Relaxed structures: F-43m CdS(100) on Fm-3m NaBr(100)

2 cells of CdS(100) on 2 of NaBr(100), with [001] along [001]; the film is strained by +0.5% and +0.5% in the plane and −0.7% along its normal. The learned potential PET-MAD placed the film on the substrate, for up to three pairs of terminations. DFT then relaxed up to 6 Å on each side of the interface, with the rest of the substrate held and the rest of the film rigid, and the same atoms of each slab alone.

The interface (14 Br, 16 Cd, 14 Na and 16 S atoms), relaxed in r2SCAN+rVV10:
60
Lattice="4.165 4.165 0 -4.165 4.165 0 0 0 56" pbc="T T F"
Br -2.081 6.242 7.433
Br 2.084 6.242 7.433
Na -4.162 4.162 7.563
Na 0.003 4.162 7.563
Na -2.074 2.085 10.424
Na -2.074 6.25 10.424
Br 0 4.162 10.461
Br 0 8.327 10.461
Na 0 0 13.394
Br -2.083 2.083 13.394
Br 2.083 2.083 13.394
Na 0 4.165 13.394
Br 0 0 16.339
Na -2.082 2.082 16.339
Na 2.083 2.083 16.339
Br 0 4.165 16.339
Na 0 0 19.284
Br -2.082 2.082 19.284
Br 2.083 2.083 19.284
Na 0 4.165 19.284
Na 2.083 2.152 22.23
Br -4.114 4.178 22.223
Br -0.049 4.178 22.224
Na 2.083 6.204 22.23
Br 2.086 2.265 25.171
Na -3.935 4.189 25.17
Na -0.223 4.189 25.173
Br 2.086 6.113 25.17
Cd 2.089 4.194 27.53
S -3.91 4.196 28.001
S -0.241 4.196 28.003
Cd 0.008 2.113 29.463
Cd 0.009 6.279 29.463
S -2.074 2.103 30.918
S 2.091 2.128 30.917
Cd -2.074 4.198 32.366
Cd 2.091 4.198 32.366
S 0.008 0.033 33.821
S 0.008 4.198 33.821
Cd 0.008 2.116 35.275
Cd 0.008 6.28 35.275
S -2.074 2.116 36.73
S 2.091 2.116 36.73
Cd -2.074 4.198 38.185
Cd 2.091 4.198 38.185
S 0.008 0.033 39.64
S 0.008 4.198 39.64
Cd 0.008 2.116 41.095
Cd 0.008 6.28 41.095
S -2.074 2.116 42.55
S 2.091 2.116 42.55
Cd -2.074 4.198 44.005
Cd 2.091 4.198 44.005
S 0.02 0.039 45.444
S -0.005 4.207 45.444
Cd 0.003 2.122 46.916
Cd 0.011 6.287 46.921
S 2.087 2.374 48.391
S 2.091 6.052 48.402
Cd -2.077 4.214 48.587

The strained slab of F-43m CdS(100) alone (16 Cd and 16 S atoms), relaxed in r2SCAN+rVV10:
32
Lattice="4.165 4.165 0 -4.165 4.165 0 0 0 34.56" pbc="T T F"
Cd 2.095 4.195 6.875
S -3.908 4.201 7.069
S -0.231 4.203 7.072
Cd 0.012 2.118 8.549
Cd 0.012 6.285 8.552
S -2.07 2.109 10.024
S 2.094 2.134 10.024
Cd -2.071 4.204 11.463
Cd 2.094 4.204 11.463
S 0.011 0.039 12.918
S 0.011 4.204 12.918
Cd 0.011 2.121 14.373
Cd 0.011 6.286 14.373
S -2.071 2.121 15.828
S 2.094 2.121 15.828
Cd -2.071 4.204 17.283
Cd 2.094 4.204 17.283
S 0.011 0.039 18.738
S 0.011 4.204 18.738
Cd 0.011 2.121 20.193
Cd 0.011 6.286 20.193
S -2.071 2.121 21.648
S 2.094 2.121 21.648
Cd -2.071 4.204 23.103
Cd 2.094 4.204 23.103
S 0.023 0.045 24.541
S -0.002 4.212 24.542
Cd 0.006 2.127 26.013
Cd 0.014 6.293 26.018
S 2.09 2.38 27.489
S 2.094 6.057 27.5
Cd -2.074 4.22 27.684

The interface (14 Br, 16 Cd, 14 Na and 16 S atoms), relaxed in r2SCAN+rVV10:
60
Lattice="4.165 4.165 0 -4.165 4.165 0 0 0 57.6" pbc="T T F"
Br -2.081 6.242 6.805
Br 2.084 6.242 6.805
Na -4.162 4.162 6.934
Na 0.003 4.162 6.934
Na -2.074 2.085 9.796
Br 0 4.162 9.833
Na -2.074 6.25 9.796
Br 0 8.327 9.833
Na 0 0 12.766
Br -2.083 2.083 12.766
Br 2.083 2.083 12.766
Na 0 4.165 12.766
Br 0 0 15.711
Na -2.082 2.082 15.711
Na 2.083 2.083 15.711
Br 0 4.165 15.711
Na 0 0 18.656
Br -2.082 2.082 18.656
Br 2.083 2.083 18.656
Na 0 4.165 18.656
Br 0.009 0.011 21.584
Na -2.076 2.09 21.636
Na 2.089 2.096 21.635
Br 0.003 4.176 21.608
Na -4.141 4.188 24.433
Na 0.025 4.188 24.526
Br -2.074 2.091 24.632
Br 2.089 2.118 24.629
S -0.504 4.201 27.302
Cd 0.426 2.573 28.777
Cd 0.427 5.829 28.778
S -1.765 2.089 30.204
S -1.764 6.318 30.203
Cd -1.891 4.204 31.625
Cd 2.306 4.203 31.686
S -3.949 4.204 33.109
S 0.216 4.204 33.109
Cd 0.216 2.122 34.564
Cd 0.216 6.287 34.564
S -1.866 2.122 36.019
S -1.866 6.287 36.019
Cd -1.866 4.204 37.474
Cd 2.299 4.204 37.474
S -3.949 4.204 38.929
S 0.216 4.204 38.929
Cd 0.216 2.122 40.384
Cd 0.216 6.287 40.384
S -1.866 2.122 41.839
S -1.866 6.287 41.839
Cd -1.866 4.204 43.294
Cd 2.299 4.204 43.294
S -3.949 4.204 44.749
S 0.216 4.204 44.749
Cd 0.216 2.14 46.191
Cd 0.221 6.265 46.195
S -1.862 2.13 47.656
S -1.865 6.295 47.651
Cd -2.339 4.218 49.042
Cd 2.771 4.211 49.042
S -3.947 4.189 50.794

The strained slab of F-43m CdS(100) alone (16 Cd and 16 S atoms), relaxed in r2SCAN+rVV10:
32
Lattice="4.165 4.165 0 -4.165 4.165 0 0 0 38.4" pbc="T T F"
S 0.065 4.202 7.338
Cd 0.263 2.597 9.085
Cd 0.266 5.818 9.073
S -1.845 2.119 10.473
S -1.838 6.298 10.471
Cd -1.886 4.209 11.928
Cd 2.32 4.208 11.939
S -3.946 4.209 13.377
S 0.219 4.209 13.377
Cd 0.219 2.127 14.832
Cd 0.219 6.292 14.832
S -1.863 2.127 16.287
S -1.863 6.292 16.287
Cd -1.863 4.209 17.742
Cd 2.302 4.209 17.742
S -3.946 4.209 19.197
S 0.219 4.209 19.197
Cd 0.219 2.127 20.652
Cd 0.219 6.292 20.652
S -1.863 2.127 22.107
S -1.863 6.292 22.107
Cd -1.863 4.209 23.561
Cd 2.302 4.209 23.561
S -3.946 4.209 25.016
S 0.219 4.209 25.016
Cd 0.219 2.146 26.459
Cd 0.225 6.27 26.462
S -1.859 2.135 27.924
S -1.862 6.3 27.918
Cd -2.336 4.223 29.31
Cd 2.774 4.216 29.31
S -3.944 4.194 31.061
